Relaxed crystal structures

Fe2(OH)3Cl (R-3m), relaxed in r2SCAN:
{"group": "R-3m", "cell": {"a": 6.932, "c": 14.408}, "sites": [["Fe", "3a", 0, 0, 0], ["Fe", "9d", 0.5, 0, 0.5], ["O", "18h", 0.1336, 0.8664, 0.0982], ["H", "18h", 0.1287, 0.8713, 0.6001], ["Cl", "6c", 0, 0, 0.2827]]}

NH4FeCl3 (Cm), relaxed in r2SCAN:
{"group": "Cm", "cell": {"a": 12.257, "b": 7.07, "c": 5.883, "beta": 91.49}, "sites": [["N", "2a", 0, 0, 0], ["N", "2a", 0.3344, 0, 0.495], ["H", "2a", 0.0243, 0, 0.8349], ["H", "2a", 0.3082, 0, 0.3281], ["H", "2a", 0.418, 0, 0.5031], ["H", "2a", 0.9164, 0, 0.0028], ["H", "4b", 0.0296, 0.1182, 0.0811], ["H", "4b", 0.3057, 0.1186, 0.5731], ["Fe", "2a", 0.6657, 0, 0.7519], ["Fe", "2a", 0.6678, 0, 0.2514], ["Cl", "2a", 0.5078, 0, 0.9876], ["Cl", "2a", 0.8256, 0, 0.5192], ["Cl", "4b", 0.0841, 0.2568, 0.4883], ["Cl", "4b", 0.2496, 0.2568, 0.0141]]}

FeC2N4H2 (Pnnm), relaxed in r2SCAN:
{"group": "Pnnm", "cell": {"a": 6.624, "b": 8.654, "c": 3.351}, "sites": [["Fe", "2a", 0, 0, 0], ["N", "4g", 0.2213, 0.03, 0.5], ["N", "4g", 0.4166, 0.2727, 0.5], ["C", "4g", 0.3293, 0.1547, 0.5], ["H", "4g", 0.3059, 0.9317, 0.5]]}

FeAlO2(OH)2 (Pm), relaxed in r2SCAN:
{"group": "Pm", "cell": {"a": 4.858, "b": 2.912, "c": 4.38, "beta": 88.99}, "sites": [["Fe", "1a", 0, 0, 0.975], ["Al", "1b", 0.5112, 0.5, 0.5395], ["O", "1a", 0.3708, 0, 0.2839], ["O", "1a", 0.6535, 0, 0.7643], ["O", "1b", 0.8477, 0.5, 0.2839], ["O", "1b", 0.1756, 0.5, 0.7619], ["H", "1a", 0.4837, 0, 0.091], ["H", "1b", 0.9847, 0.5, 0.4494]]}

Fe(OH)2 (P-3m1), relaxed in r2SCAN:
{"group": "P-3m1", "cell": {"a": 3.251, "c": 4.531}, "sites": [["Fe", "1a", 0, 0, 0], ["O", "2d", "1/3", "2/3", 0.2246], ["H", "2d", "1/3", "2/3", 0.4372]]}

Fe2(OH)3Cl (R-3), relaxed in r2SCAN:
{"group": "R-3", "cell": {"a": 6.95, "c": 14.478}, "sites": [["Fe", "3a", 0, 0, 0], ["Fe", "9d", 0.5, 0, 0.5], ["O", "18f", 0.145, 0.8808, 0.0983], ["H", "18f", 0.1172, 0.8568, 0.5995], ["Cl", "6c", 0, 0, 0.2844]]}

Fe2(OH)3Cl (P-1), relaxed in r2SCAN:
{"group": "P-1", "cell": {"a": 6.257, "b": 6.291, "c": 6.281, "alpha": 67.24, "beta": 67.04, "gamma": 67.43}, "sites": [["Fe", "1a", 0, 0, 0], ["Fe", "1b", 0, 0, 0.5], ["Fe", "1c", 0, 0.5, 0], ["Fe", "1d", 0.5, 0, 0], ["O", "2i", 0.2375, 0.8326, 0.2104], ["O", "2i", 0.2218, 0.2458, 0.8345], ["O", "2i", 0.8351, 0.2201, 0.2465], ["H", "2i", 0.279, 0.6596, 0.2524], ["H", "2i", 0.2646, 0.2825, 0.6614], ["H", "2i", 0.6617, 0.2549, 0.2886], ["Cl", "2i", 0.2868, 0.2796, 0.2869]]}

Fe(OH)Cl (I-4), relaxed in r2SCAN:
{"group": "I-4", "cell": {"a": 6.859, "c": 9.804}, "sites": [["Fe", "8g", 0.2348, -0.0002, 0.1173], ["O", "8g", 0.1963, 0.0119, 0.9013], ["H", "8g", 0.3088, 0.0123, 0.8431], ["Cl", "8g", 0.252, 0.9879, 0.3737]]}

Fe4(OH)3Cl5 (P1), relaxed in r2SCAN:
{"group": "P1", "cell": {"a": 6.723, "b": 6.751, "c": 6.733, "alpha": 63.07, "beta": 63.36, "gamma": 63.08}, "sites": [["Fe", "1a", 0, 0, 0], ["Fe", "1a", 0.4707, 0.9975, 1.0021], ["Fe", "1a", 0.995, 0.4848, 0.9888], ["Fe", "1a", 0.9904, 1.0072, 0.4719], ["O", "1a", 0.2213, 0.832, 0.2016], ["O", "1a", 0.2023, 0.2313, 0.8331], ["O", "1a", 0.8296, 0.2131, 0.2223], ["H", "1a", 0.2674, 0.6634, 0.2508], ["H", "1a", 0.2532, 0.2708, 0.6651], ["H", "1a", 0.6617, 0.2514, 0.2694], ["Cl", "1a", 0.2594, 0.2622, 0.2596], ["Cl", "1a", 0.7319, 0.7519, 0.7353], ["Cl", "1a", 0.7361, 0.2362, 0.7559], ["Cl", "1a", 0.7503, 0.736, 0.2332], ["Cl", "1a", 0.2312, 0.7553, 0.73]]}

Fe4(OH)3Br5 (P1), relaxed in r2SCAN:
{"group": "P1", "cell": {"a": 6.975, "b": 7.009, "c": 6.984, "alpha": 64.06, "beta": 64.6, "gamma": 63.79}, "sites": [["Fe", "1a", 0, 0, 0], ["Fe", "1a", 0.4596, 0.994, 1.0007], ["Fe", "1a", 0.9972, 0.4661, 0.9882], ["Fe", "1a", 0.9857, 0.0038, 0.465], ["O", "1a", 0.2146, 0.8449, 0.1933], ["O", "1a", 0.1942, 0.2208, 0.843], ["O", "1a", 0.8439, 0.2034, 0.2172], ["H", "1a", 0.261, 0.6837, 0.2419], ["H", "1a", 0.2439, 0.2591, 0.6827], ["H", "1a", 0.683, 0.2463, 0.2598], ["Br", "1a", 0.2642, 0.2609, 0.266], ["Br", "1a", 0.7253, 0.7477, 0.73], ["Br", "1a", 0.7281, 0.2361, 0.7524], ["Br", "1a", 0.7485, 0.7279, 0.2312], ["Br", "1a", 0.23, 0.7447, 0.7261]]}
